Relaxed point defects in Zn2TiO4 (P4322)

Each is one defect in a periodic cell, named by the atoms that it adds and removes. Nearby atoms may have rearranged, and its site needn't be the most stable one. Unless it was free, the lattice is the bulk crystal's, which may come from another functional.

O in place of one Ti atom (O65Ti15Zn32, charge -1, atomic moments summing to 0.9 μB), loosely relaxed in r2SCAN:
112
Lattice="5.9994 5.9994 -8.38 5.9994 -5.9994 -8.38 -5.9994 5.9994 -8.38" pbc="T T T"
Ti 3.056 4.561 -20.989
O 4.399 5.889 -20.978
O 4.416 3.157 -20.883
Zn 5.998 4.497 -20.915
O 3.073 4.427 -19.017
O 5.838 4.418 -18.906
Zn 4.576 5.99 -18.879
O 5.86 1.576 -18.83
O 9.104 1.583 -18.71
Ti 4.424 2.959 -18.733
O 3.083 7.593 -18.717
Zn 1.556 10.313 -17.91
Zn 1.523 4.484 -17.814
Zn 7.456 4.478 -17.835
O 4.524 3 -16.918
O 7.532 0.176 -16.775
O 3 0.745 -16.781
Ti 8.991 1.428 -16.764
Zn 5.933 1.561 -16.783
O 1.575 6.149 -16.755
O 4.42 6.15 -16.769
Ti 2.998 7.396 -16.759
O 1.862 -0.031 -16.698
O 10.458 0.178 -16.748
Zn 0.045 1.577 -16.741
Zn -0.012 7.462 -16.733
O 7.606 2.917 -16.631
O 1.472 2.995 -16.609
O 1.595 8.891 -16.608
Zn 4.474 4.486 -15.708
O 8.889 1.584 -14.814
Ti 1.582 2.952 -14.792
O 2.91 7.591 -14.804
Zn 7.436 0.007 -14.677
O 0.14 1.57 -14.698
O 6.102 1.58 -14.712
Ti 7.419 2.992 -14.689
O 6.146 4.413 -14.674
O 0.194 10.453 -14.678
O 0.157 4.412 -14.619
Zn 1.412 5.986 -14.647
O 0.136 7.61 -14.649
Ti 1.436 8.999 -14.641
O 2.907 -1.596 -14.478
Zn 1.484 0.07 -14.52
O 2.823 1.579 -14.511
O 2.922 4.427 -14.509
Zn -1.496 1.525 -13.669
Zn 4.491 1.515 -13.59
Zn -1.539 7.545 -13.601
Zn 4.472 7.486 -13.596
O 7.571 3.075 -12.729
O -1.589 5.817 -12.673
O 1.612 9.071 -12.7
Zn 6.022 -1.451 -12.553
O 7.576 -0.147 -12.605
O 1.583 3.153 -12.64
Zn 0.001 4.486 -12.612
Zn 5.972 4.546 -12.587
Ti 3.01 -1.446 -12.524
O 1.589 -0.177 -12.483
O 4.428 -0.164 -12.536
Ti 2.938 4.561 -12.535
O 1.595 5.887 -12.546
O 4.418 5.852 -12.535
O 4.423 -2.923 -12.414
O -1.617 3.068 -12.443
O 4.429 3.106 -12.397
Zn 1.535 1.544 -11.543
Zn 7.519 1.486 -11.545
Zn 1.496 7.525 -11.481
O -2.905 4.408 -10.668
O 3.097 -1.613 -10.585
O 3.105 4.418 -10.576
Zn -1.472 6.071 -10.646
O -2.82 7.576 -10.636
Ti 4.573 -3.004 -10.455
O 5.846 -1.585 -10.467
Zn 4.55 0.003 -10.456
O -0.14 1.61 -10.493
O 5.871 1.597 -10.456
Ti -1.439 2.999 -10.502
Ti 4.57 3.001 -10.466
O -0.193 4.451 -10.47
Zn 4.563 6.006 -10.462
O 5.892 -4.417 -10.433
O 5.87 4.421 -10.442
O 3.108 1.593 -10.333
Zn 1.489 4.504 -9.434
O 4.386 -3.08 -8.513
O -1.601 2.894 -8.536
O 4.41 2.911 -8.495
O -1.828 5.985 -8.451
O 1.582 0.148 -8.399
O 4.41 0.147 -8.363
Ti 2.996 1.432 -8.379
Zn 0.004 1.467 -8.408
O 1.582 2.911 -8.265
Zn 4.538 -1.523 -7.305
Zn 4.508 4.506 -7.328
Zn -1.557 4.328 -7.244
O 2.884 1.593 -6.427
Zn 1.44 0.002 -6.306
O 0.123 1.597 -6.304
Ti 1.42 3.004 -6.293
O 0.123 4.422 -6.319
O 2.893 -1.614 -6.182
O 2.889 4.417 -6.189
O 1.565 3.107 -4.361
Ti 2.985 -1.449 -4.244
O 1.568 -0.165 -4.224
Zn 1.505 1.514 -3.171

O in place of one Ti atom (O65Ti15Zn32, charge -3, atomic moments summing to 0.9 μB), loosely relaxed in r2SCAN:
112
Lattice="5.9994 5.9994 -8.38 5.9994 -5.9994 -8.38 -5.9994 5.9994 -8.38" pbc="T T T"
Ti 3.085 4.571 -21.016
O 4.397 5.92 -20.954
O 4.408 3.162 -20.859
Zn 6.01 4.552 -20.884
O 3.146 1.607 -18.967
O 3.073 4.449 -19.015
O 5.839 1.612 -18.864
O 5.84 4.46 -18.914
Zn 4.548 5.997 -18.845
O 9.071 1.651 -18.736
Ti 4.382 2.946 -18.735
O 3.096 7.612 -18.711
Zn 7.447 4.517 -17.854
Zn 1.518 4.49 -17.824
O 4.542 3.04 -16.913
O 10.156 0.097 -16.843
O 7.444 0.238 -16.77
Ti 8.966 1.471 -16.789
Zn 0.151 1.553 -16.835
Zn 5.913 1.605 -16.766
O 1.59 6.161 -16.782
O 4.431 6.173 -16.754
Ti 2.992 7.436 -16.749
Zn 0.013 7.476 -16.747
O 3.218 0.217 -16.615
O 1.447 3.031 -16.601
O 7.583 2.991 -16.616
O 1.615 8.898 -16.581
Zn 4.468 4.509 -15.696
Zn 1.566 0.022 -14.821
O 8.881 1.619 -14.818
Ti 1.516 2.897 -14.774
O 2.942 7.55 -14.793
Zn 7.462 0.037 -14.686
O 6.119 1.631 -14.667
Ti 7.423 3.027 -14.685
O 6.149 4.455 -14.655
Zn 1.461 5.95 -14.674
O 0.108 1.629 -14.624
O 2.813 1.586 -14.558
O 0.146 4.443 -14.606
O 0.166 7.545 -14.649
Ti 1.442 8.968 -14.61
O 2.917 4.43 -14.502
O 0.144 10.295 -14.49
Zn 4.464 1.512 -13.619
Zn -1.526 1.553 -13.64
Zn -1.499 7.558 -13.59
O 7.587 3.103 -12.714
O 1.675 9.063 -12.678
Ti 2.989 -1.414 -12.562
Zn 6.042 -1.442 -12.552
O 4.443 -0.158 -12.564
O 1.609 -0.149 -12.562
O 7.594 -0.127 -12.612
O 1.571 3.164 -12.642
Zn -0.009 4.532 -12.61
Zn 5.971 4.55 -12.591
O -1.603 5.85 -12.615
Ti 2.935 4.551 -12.549
O 1.596 5.884 -12.532
O 4.414 5.858 -12.53
O 4.446 -2.898 -12.434
O -1.634 3.1 -12.413
O 4.403 3.092 -12.427
Zn 1.526 1.538 -11.574
Zn 7.535 1.504 -11.541
Zn 1.472 7.527 -11.491
O 3.099 -1.57 -10.604
O -2.927 4.44 -10.602
O 3.098 4.403 -10.587
O 5.846 -4.402 -10.52
Ti 4.548 -2.997 -10.487
O 5.843 -1.577 -10.474
Zn 4.548 0.007 -10.475
O -0.134 1.624 -10.49
O 5.871 1.58 -10.477
Ti -1.421 3.026 -10.483
Ti 4.595 3.019 -10.494
O 5.867 4.383 -10.527
O -0.177 4.458 -10.477
Zn 4.567 5.998 -10.464
Zn -1.511 6.096 -10.548
O 3.097 1.583 -10.34
Zn -4.447 4.546 -9.393
Zn 1.51 4.562 -9.416
O 4.418 -3.112 -8.518
O -1.576 2.89 -8.524
O 4.452 2.915 -8.517
O 4.419 0.148 -8.368
O 1.602 0.172 -8.39
Zn 0.024 1.478 -8.387
Ti 3.028 1.455 -8.402
O -1.448 5.935 -8.362
O 1.613 2.936 -8.269
O -5.24 5.752 -8.205
Zn 4.775 4.596 -7.443
Zn 4.544 -1.536 -7.314
Zn -1.467 4.286 -7.198
O 2.928 1.599 -6.429
Zn 1.471 0.025 -6.302
O 0.165 1.624 -6.297
Ti 1.513 3.03 -6.298
O 0.199 4.424 -6.278
O 2.913 -1.582 -6.15
O 2.953 4.425 -6.191
O -3.07 4.37 -6.123
Zn -1.49 1.493 -5.211
O 1.602 3.118 -4.36
Ti 2.98 -1.423 -4.194
O 1.568 -0.142 -4.215
Zn 1.511 1.534 -3.174

O in place of one Ti atom (O65Ti15Zn32, charge -5, atomic moments summing to 0.9 μB), loosely relaxed in r2SCAN:
112
Lattice="5.9994 5.9994 -8.38 5.9994 -5.9994 -8.38 -5.9994 5.9994 -8.38" pbc="T T T"
O 7.683 3.07 -21.032
Ti 3.059 4.539 -20.994
O 4.367 5.901 -20.998
O 4.388 3.16 -20.881
Zn 6.004 4.646 -20.916
O 3.124 1.625 -18.969
O 3.057 4.446 -19.032
O 5.866 1.673 -18.922
O 5.835 4.469 -18.944
Ti 4.483 2.9 -18.792
Zn 4.491 5.952 -18.825
O 9.106 1.682 -18.724
O 3.056 7.546 -18.731
Zn 7.434 4.51 -17.861
Zn 1.539 4.473 -17.809
O 4.551 3.027 -16.949
O 10.291 0.222 -16.807
Zn 0.094 1.548 -16.774
Ti 8.993 1.543 -16.763
O 1.593 6.152 -16.787
Ti 2.998 7.463 -16.758
O 7.719 0.207 -16.715
Zn 5.895 1.562 -16.742
O 4.405 6.152 -16.736
Zn 0.016 7.468 -16.738
O 1.44 3.022 -16.572
O 7.546 2.965 -16.634
O 1.588 8.868 -16.563
Zn 4.456 4.476 -15.709
Zn 1.981 0.045 -15.153
O 8.886 1.682 -14.798
O 2.944 7.547 -14.789
Zn 7.46 0.033 -14.693
Ti 1.504 2.901 -14.73
Ti 7.413 3.043 -14.656
O 6.133 4.462 -14.669
Zn 1.505 5.955 -14.695
O 6.13 1.622 -14.65
O 0.122 1.68 -14.598
O 0.16 4.473 -14.576
O 0.173 7.509 -14.63
Ti 1.425 8.975 -14.574
O 2.873 1.632 -14.548
O 2.937 4.449 -14.489
O 0.084 10.208 -14.47
O 2.935 -1.651 -14.443
Zn -1.525 1.529 -13.664
Zn 4.501 1.542 -13.564
Zn -1.506 7.565 -13.605
O 7.531 3.105 -12.73
Zn 6.018 -1.432 -12.568
O 7.57 -0.123 -12.632
O 1.606 3.163 -12.637
Ti -2.973 4.605 -12.602
Zn -0.007 4.644 -12.602
Zn 5.977 4.569 -12.571
O -1.631 5.862 -12.648
Ti 2.969 -1.393 -12.538
O 1.628 -0.139 -12.482
O 4.44 -0.134 -12.538
O -1.683 3.071 -12.49
Ti 2.938 4.54 -12.531
O 1.629 5.901 -12.518
O 4.425 5.878 -12.51
O 4.466 -2.891 -12.41
O 4.421 3.123 -12.394
Zn 7.495 1.511 -11.552
Zn 1.506 1.566 -11.536
Zn 1.516 7.531 -11.476
O -0.097 4.22 -10.663
O -2.939 4.344 -10.701
O 3.109 -1.558 -10.568
Ti -1.429 2.97 -10.569
O 3.082 4.428 -10.558
O 5.864 -4.375 -10.492
Ti 4.584 -2.953 -10.48
O 5.862 -1.535 -10.47
Zn 4.538 0.043 -10.464
O -0.174 1.512 -10.512
O 5.848 1.613 -10.456
O 5.875 4.413 -10.479
Zn 4.534 6.037 -10.452
Ti 4.562 3.083 -10.434
O 3.09 1.617 -10.322
Zn -1.942 6.037 -10.015
Zn 1.28 4.634 -9.358
Zn -4.437 4.52 -9.34
O -1.589 2.867 -8.578
O -0.646 5.733 -8.621
O 4.444 -3.029 -8.509
O 4.434 2.95 -8.484
O 1.591 0.18 -8.405
O 4.408 0.183 -8.355
Zn -0.018 1.468 -8.401
Ti 2.998 1.481 -8.38
O -2.982 5.563 -8.388
O 1.564 2.945 -8.276
O -5.34 5.724 -8.126
Zn -1.55 4.513 -7.42
Zn 4.742 4.645 -7.417
Zn 4.562 -1.488 -7.28
O 2.908 1.614 -6.437
Zn 1.458 0.04 -6.296
O 0.149 1.611 -6.305
Ti 1.441 3.079 -6.323
O 0.125 4.408 -6.279
O 2.887 -1.559 -6.192
O 2.916 4.425 -6.201
Zn -1.497 1.515 -5.207
O 1.576 3.119 -4.365
O 1.556 -0.136 -4.22
Zn 1.496 1.54 -3.191

Zn in place of one O atom (O63Ti16Zn33, charge +2), loosely relaxed in r2SCAN:
112
Lattice="5.9994 5.9994 -8.38 5.9994 -5.9994 -8.38 -5.9994 5.9994 -8.38" pbc="T T T"
Zn 3.382 7.283 -21.269
Ti 3.057 4.385 -20.947
Zn 6.056 4.513 -20.908
O 4.447 5.739 -20.866
O 4.415 3.032 -20.816
O 3.091 4.323 -18.979
O 5.867 1.551 -18.859
Ti 4.578 2.971 -18.79
O 5.877 4.357 -18.836
Zn 4.572 5.942 -18.828
O 3.092 7.57 -18.784
O 3.11 1.523 -18.705
O 9.095 1.61 -18.734
Zn 1.505 4.488 -17.837
O 4.429 2.874 -16.88
O 1.585 0.115 -16.757
O 4.452 0.102 -16.756
O 10.448 0.169 -16.799
Ti 3.01 1.298 -16.771
Zn 6.026 1.443 -16.771
Ti 9.037 1.444 -16.812
Zn 0.057 1.487 -16.819
O 4.42 6.145 -16.802
Ti 2.982 7.426 -16.774
O 7.626 0.151 -16.732
O 1.602 2.888 -16.653
O 1.582 6.128 -16.749
Zn -0.017 7.461 -16.725
O 1.597 8.901 -16.669
O 7.613 2.906 -16.635
Zn 4.572 4.5 -15.779
O 2.933 7.606 -14.855
O 2.894 1.606 -14.808
O 9.079 1.685 -14.808
Ti 1.74 3.144 -14.773
Zn 7.434 -0.037 -14.697
O 6.194 1.587 -14.674
Ti 7.45 3.025 -14.718
O 0.08 4.199 -14.685
O 6.165 4.409 -14.662
O 0.169 7.616 -14.688
Ti 1.45 9.112 -14.721
O 0.155 10.485 -14.696
Zn 0.942 0.359 -14.558
O 2.967 4.509 -14.587
Zn 1.495 6.097 -14.632
O 8.904 -1.593 -14.515
Zn -0.795 2.208 -14.369
Zn -1.491 7.484 -13.665
Zn 4.512 1.543 -13.63
O 1.646 3.125 -12.772
O 7.57 -2.898 -12.69
Ti 3.015 -1.386 -12.67
O 1.587 -0.098 -12.66
O 7.654 3.024 -12.727
O 1.586 9.124 -12.744
Zn 6.038 -1.394 -12.565
O 4.438 -0.116 -12.597
O 7.709 -0.046 -12.597
Zn 0.047 4.539 -12.598
Zn 6.001 4.526 -12.596
O -1.55 5.809 -12.623
O 1.595 5.877 -12.612
O 4.422 5.871 -12.572
O 4.409 -2.888 -12.453
O -1.574 2.982 -12.538
Ti 3.016 4.593 -12.486
O 4.407 3.121 -12.434
Zn 1.523 1.543 -11.577
Zn 1.514 7.555 -11.555
Zn 7.364 1.536 -11.405
O 3.094 -1.561 -10.658
O -2.874 4.384 -10.66
O 3.075 4.453 -10.604
O 5.871 -4.375 -10.49
Ti 4.564 -2.957 -10.532
O 5.856 -1.548 -10.508
Zn 4.47 0.005 -10.487
O -0.129 1.574 -10.509
Ti -1.393 2.972 -10.483
O -0.123 4.388 -10.531
O 5.868 4.407 -10.502
Zn -1.428 5.979 -10.52
Zn 4.612 6.038 -10.501
O 5.775 1.581 -10.415
Ti 4.551 3.03 -10.437
O 3.059 1.636 -10.344
Zn -4.457 4.474 -9.465
Zn 1.557 -1.51 -9.446
Zn 1.493 4.503 -9.41
O -1.573 2.895 -8.568
O 4.431 -3.068 -8.536
O 4.374 2.953 -8.519
O 1.586 0.152 -8.393
O 4.393 0.191 -8.392
Zn -0.001 1.443 -8.397
Ti 2.97 1.461 -8.4
O 1.558 2.924 -8.241
Zn 4.449 -1.449 -7.398
Zn -1.493 4.437 -7.345
Zn 4.463 4.524 -7.334
O 2.897 1.607 -6.427
Zn 1.473 0.013 -6.293
O 0.143 1.579 -6.29
Ti 1.413 2.984 -6.3
O 0.142 4.408 -6.265
O 2.901 -1.558 -6.17
O -3.051 4.359 -6.174
Zn -1.527 1.533 -5.248
Ti 3.004 -1.416 -4.207
O 1.595 -0.164 -4.185
Zn 1.531 1.508 -3.134

Zn in place of one O atom (O63Ti16Zn33, charge +4), relaxed in r2SCAN:
112
Lattice="5.9994 5.9994 -8.38 5.9994 -5.9994 -8.38 -5.9994 5.9994 -8.38" pbc="T T T"
Zn 3.455 7.226 -21.195
Zn 6.081 4.55 -20.951
Ti 3.044 4.386 -20.928
O 4.424 3.007 -20.796
O 4.482 5.698 -20.827
O 3.105 4.3 -18.958
O 5.872 1.526 -18.822
Ti 4.621 2.978 -18.846
O 5.909 4.332 -18.821
Zn 4.616 5.917 -18.799
O 3.077 7.573 -18.775
O 3.093 1.504 -18.724
O 9.094 1.586 -18.719
Zn 1.528 4.475 -17.808
O 4.38 2.861 -16.873
Ti 3.049 1.372 -16.85
Zn 6.01 1.419 -16.752
Ti 8.993 1.408 -16.84
O 4.415 6.149 -16.803
Ti 2.973 7.433 -16.809
O 1.568 0.133 -16.725
O 4.413 0.103 -16.738
O 7.623 0.127 -16.728
O 10.498 0.227 -16.728
O 1.579 6.12 -16.721
Zn 0.007 7.509 -16.746
O 1.589 8.901 -16.654
O 1.537 2.84 -16.626
O 7.635 2.885 -16.612
Zn 4.567 4.504 -15.805
O 2.948 7.635 -14.851
O 2.832 1.573 -14.772
Zn 1.638 -0.093 -14.719
Zn 7.464 -0.036 -14.67
O 6.154 1.58 -14.674
O 8.998 1.592 -14.75
Ti 7.378 3.016 -14.692
Ti 1.756 3.151 -14.737
O -0.013 3.999 -14.701
O 6.164 4.433 -14.685
O 0.164 7.589 -14.674
Ti 1.442 9.019 -14.681
O 0.197 10.459 -14.683
O 2.94 4.508 -14.623
Zn 1.577 6.135 -14.634
O 8.929 -1.604 -14.492
Zn -1.491 2.78 -14.507
Zn -1.512 7.467 -13.661
Zn 4.485 1.529 -13.595
O 1.61 3.103 -12.8
O 7.571 -2.894 -12.686
O 7.602 3.069 -12.732
O 1.6 9.102 -12.717
Ti 3.025 -1.44 -12.575
Zn 6.043 -1.389 -12.562
O 1.625 -0.112 -12.644
O 4.439 -0.132 -12.573
O 7.73 -0.055 -12.565
Zn 0.043 4.529 -12.607
Zn 5.983 4.557 -12.589
O -1.554 5.786 -12.631
O 1.57 5.859 -12.646
O 4.392 5.879 -12.603
O -1.642 2.977 -12.482
O 4.383 3.142 -12.453
Ti 3.023 4.594 -12.474
O 4.419 -2.887 -12.428
Zn 1.508 1.534 -11.584
Zn 1.507 7.517 -11.549
Zn 7.365 1.564 -11.435
O 5.859 -4.385 -10.553
O 3.109 -1.578 -10.615
O -2.898 4.412 -10.638
O 3.064 4.488 -10.609
Ti 4.594 -2.945 -10.511
O 5.864 -1.55 -10.476
Zn 4.494 0.056 -10.523
O -0.135 1.572 -10.496
Ti -1.388 2.972 -10.461
O -0.13 4.385 -10.54
O 5.854 4.452 -10.503
Zn -1.421 5.967 -10.52
Zn 4.58 6.042 -10.505
O 5.786 1.631 -10.441
O 3.05 1.682 -10.362
Ti 4.558 3.055 -10.428
Zn 1.565 -1.52 -9.403
Zn -4.479 4.483 -9.443
Zn 1.478 4.493 -9.425
Zn 6.082 -4.54 -8.575
O -1.582 2.896 -8.559
O 4.454 -3.086 -8.486
O 4.424 0.294 -8.475
O 4.375 3.003 -8.527
O 1.612 0.156 -8.391
Zn -0.007 1.437 -8.371
Ti 2.941 1.531 -8.432
O 1.552 2.937 -8.246
Zn 4.463 -1.309 -7.584
Zn -1.47 4.429 -7.328
Zn 4.497 4.556 -7.301
O 2.907 1.609 -6.444
Zn 1.509 0.016 -6.314
O 0.158 1.589 -6.293
Ti 1.428 2.989 -6.289
O 0.163 4.42 -6.254
O 2.99 -1.644 -6.187
O -3.04 4.374 -6.151
Zn -1.501 1.552 -5.254
Ti 2.972 -1.404 -4.154
O 1.589 -0.148 -4.235
Zn 1.529 1.505 -3.176

Zn in place of one O atom (O63Ti16Zn33, charge +3, atomic moments summing to 0.6 μB), relaxed in r2SCAN:
112
Lattice="5.9994 5.9994 -8.38 5.9994 -5.9994 -8.38 -5.9994 5.9994 -8.38" pbc="T T T"
Zn 3.39 7.285 -21.244
Zn 6.054 4.565 -20.954
Ti 3.043 4.4 -20.943
O 4.444 5.744 -20.856
O 4.419 3.036 -20.814
O 3.095 4.319 -18.973
O 5.872 1.548 -18.846
Ti 4.613 2.994 -18.837
O 5.89 4.366 -18.841
Zn 4.574 5.949 -18.822
O 3.076 7.58 -18.776
O 3.105 1.522 -18.73
O 9.102 1.598 -18.727
Zn 1.518 4.484 -17.818
O 4.402 2.875 -16.89
O 4.436 0.113 -16.755
O 10.476 0.196 -16.764
Ti 3.045 1.362 -16.845
Zn 6.023 1.44 -16.766
Ti 9.017 1.44 -16.824
Zn 0.071 1.462 -16.843
O 4.409 6.152 -16.802
Ti 2.973 7.44 -16.796
O 1.592 0.123 -16.746
O 7.632 0.146 -16.729
O 1.579 6.125 -16.73
Zn -0.017 7.469 -16.729
O 1.581 8.898 -16.658
O 1.573 2.862 -16.639
O 7.619 2.9 -16.633
Zn 4.566 4.506 -15.793
O 2.874 1.579 -14.791
O 9.08 1.684 -14.795
O 2.934 7.632 -14.848
Zn 1.521 -0.003 -14.691
Zn 7.43 -0.037 -14.693
O 6.189 1.585 -14.681
Ti 7.433 3.037 -14.707
Ti 1.74 3.129 -14.746
O 0.027 4.122 -14.695
O 6.153 4.413 -14.669
O 0.162 7.589 -14.675
Ti 1.432 9.039 -14.688
O 0.165 10.458 -14.688
O 2.951 4.493 -14.604
Zn 1.544 6.101 -14.637
O 8.903 -1.589 -14.508
Zn -0.99 2.365 -14.467
Zn -1.509 7.48 -13.658
Zn 4.521 1.533 -13.613
O 1.622 3.106 -12.787
O 7.567 -2.892 -12.688
O 7.635 3.035 -12.73
O 1.591 9.109 -12.729
Ti 3.024 -1.427 -12.597
Zn 6.041 -1.386 -12.562
O 1.608 -0.111 -12.63
O 4.434 -0.128 -12.583
O 7.707 -0.041 -12.591
Zn 0.042 4.535 -12.606
Zn 5.987 4.539 -12.592
O -1.552 5.806 -12.624
O 1.584 5.864 -12.632
O 4.402 5.875 -12.582
O -1.599 2.994 -12.522
Ti 3.023 4.588 -12.479
O 4.408 -2.889 -12.437
O 4.392 3.125 -12.442
Zn 1.507 1.538 -11.575
Zn 1.519 7.532 -11.553
Zn 7.356 1.551 -11.413
O -2.884 4.397 -10.653
O 3.1 -1.571 -10.631
O 3.068 4.465 -10.604
O 5.874 -4.384 -10.497
Ti 4.596 -2.961 -10.506
O 5.865 -1.548 -10.497
Zn 4.475 0.018 -10.487
O -0.141 1.578 -10.501
Ti -1.393 2.986 -10.478
O -0.121 4.392 -10.533
O 5.859 4.419 -10.503
Zn -1.419 5.975 -10.525
Zn 4.602 6.032 -10.491
O 5.773 1.593 -10.42
Ti 4.547 3.033 -10.427
O 3.052 1.654 -10.345
Zn -4.467 4.471 -9.461
Zn 1.555 -1.503 -9.426
Zn 1.488 4.5 -9.41
O -1.589 2.905 -8.566
O 4.438 -3.066 -8.52
O 4.371 2.973 -8.518
O 1.586 0.159 -8.39
O 4.395 0.221 -8.413
Zn -0.013 1.446 -8.389
Ti 2.953 1.487 -8.403
O 1.55 2.931 -8.241
Zn 4.417 -1.399 -7.438
Zn -1.505 4.443 -7.335
Zn 4.475 4.542 -7.315
O 2.895 1.613 -6.428
Zn 1.473 0.019 -6.296
O 0.14 1.584 -6.29
Ti 1.408 2.991 -6.297
O 0.134 4.413 -6.261
O 2.903 -1.565 -6.173
O -3.082 4.413 -6.169
Zn -1.522 1.54 -5.248
Ti 2.995 -1.411 -4.197
O 1.584 -0.161 -4.198
Zn 1.521 1.505 -3.161

Ti in place of one O atom (O63Ti17Zn32, charge +6), loosely relaxed in r2SCAN:
112
Lattice="5.9994 5.9994 -8.38 5.9994 -5.9994 -8.38 -5.9994 5.9994 -8.38" pbc="T T T"
Zn 3.535 7.237 -21.242
Ti 3.093 4.36 -20.996
Zn 6.097 4.541 -20.962
O 4.504 5.694 -20.872
O 4.438 2.983 -20.824
O 3.191 4.323 -19.006
Ti 4.666 2.977 -18.864
O 5.951 4.323 -18.853
O 5.892 1.515 -18.819
Zn 4.636 5.909 -18.833
O 3.067 7.587 -18.794
O 3.088 1.517 -18.734
O 9.11 1.645 -18.657
Zn 1.704 4.409 -17.885
Zn 1.468 10.467 -17.791
Ti 3.042 1.38 -16.867
O 4.377 2.867 -16.894
O 4.399 0.105 -16.754
Zn 5.996 1.405 -16.767
Ti 8.98 1.388 -16.784
O 4.39 6.142 -16.833
Ti 2.929 7.381 -16.825
O 1.564 0.132 -16.729
O 7.625 0.124 -16.68
O 10.471 0.217 -16.695
O 1.509 6.053 -16.719
O 1.591 8.875 -16.651
O 1.525 2.854 -16.597
O 7.6 2.875 -16.569
Zn 4.543 4.508 -15.819
O 2.941 7.595 -14.87
O 2.841 1.56 -14.762
Zn 1.647 -0.118 -14.744
Zn 7.412 -0.064 -14.651
O 6.102 1.551 -14.661
O 9.031 1.738 -14.73
Ti 7.239 2.998 -14.669
Ti 1.793 3.121 -14.69
O 0.001 4.093 -14.74
O 6.107 4.45 -14.655
O 0.171 7.581 -14.659
Ti 1.455 8.987 -14.664
O 0.217 10.439 -14.678
O 2.951 4.494 -14.593
Zn 1.559 6.109 -14.604
Zn -1.516 7.41 -13.669
Zn 4.45 1.512 -13.551
O 1.552 3.113 -12.8
O 7.554 -2.851 -12.67
O -1.643 3.043 -12.714
O 7.579 3.097 -12.733
O 1.649 9.091 -12.707
Ti 3.001 -1.404 -12.584
Zn 6.087 -1.376 -12.566
O 4.487 -0.166 -12.553
O 1.648 -0.097 -12.643
O 7.745 -0.037 -12.609
Zn 5.941 4.564 -12.558
O -1.589 5.765 -12.594
O 1.557 5.865 -12.618
O 4.369 5.905 -12.559
Zn 0.043 4.54 -12.532
O 4.489 -2.897 -12.432
O 4.339 3.137 -12.441
Ti 3.02 4.619 -12.447
Zn 1.496 1.553 -11.562
Zn 7.361 1.548 -11.465
Zn 1.52 7.52 -11.531
Ti 4.553 -3.003 -10.615
O 3.131 -1.599 -10.618
O -2.922 4.376 -10.613
O 3.046 4.496 -10.584
O 5.845 -4.398 -10.5
Zn 4.437 0.085 -10.537
O -0.173 1.578 -10.539
O 5.779 1.623 -10.451
O -0.159 4.37 -10.504
O 5.832 4.43 -10.492
Zn -1.41 5.975 -10.507
Ti -1.421 2.96 -10.389
Ti 4.517 3.023 -10.421
Zn 4.579 6.005 -10.441
O 5.838 -1.592 -10.253
O 3.036 1.66 -10.346
Zn 1.596 -1.541 -9.384
Zn 1.473 4.464 -9.392
Zn 6.075 -4.559 -8.537
O -1.597 2.877 -8.549
O 4.366 2.984 -8.516
O 1.582 0.137 -8.387
O 4.432 0.251 -8.433
Zn -0.004 1.416 -8.401
Ti 2.97 1.436 -8.372
Zn 5.963 1.607 -8.359
O 4.49 -3.094 -8.216
Zn 5.508 -1.285 -8.225
O 1.545 2.899 -8.243
Zn -1.487 4.439 -7.339
Zn 4.513 4.524 -7.296
O 2.889 1.594 -6.422
Ti 4.246 -2.737 -6.31
Zn 1.457 0.03 -6.309
O 0.138 1.581 -6.302
Ti 1.402 2.984 -6.325
O 0.142 4.4 -6.277
O 2.925 -1.563 -6.191
O -3.024 4.361 -6.137
O 2.922 4.391 -6.14
Zn -1.51 1.522 -5.286
O 1.54 -0.118 -4.22
Ti 2.89 -1.363 -4.058
Zn 1.505 1.549 -3.169
